Relaxed crystal structures

KGaGe (P4/nmm), relaxed in r2SCAN:
{"group": "P4/nmm", "origin": 2, "cell": {"a": 4.342, "c": 8.171}, "sites": [["K", "2c", 0.25, 0.25, 0.3423], ["Ga", "2a", 0.75, 0.25, 0], ["Ge", "2c", 0.25, 0.25, 0.8118]]}

KAlSi (Cmcm), relaxed in r2SCAN:
{"group": "Cmcm", "cell": {"a": 4.187, "b": 19.862, "c": 4.217}, "sites": [["K", "4c", 0, 0.6011, 0.25], ["Al", "4c", 0, 0.2498, 0.25], ["Si", "4c", 0, 0.8247, 0.25]]}

KAlSi (I41md), relaxed in r2SCAN:
{"group": "I4_1md", "cell": {"a": 4.54, "c": 14.968}, "sites": [["K", "4a", 0, 0, 0], ["Al", "4a", 0, 0, 0.5839], ["Si", "4a", 0, 0, 0.4142]]}
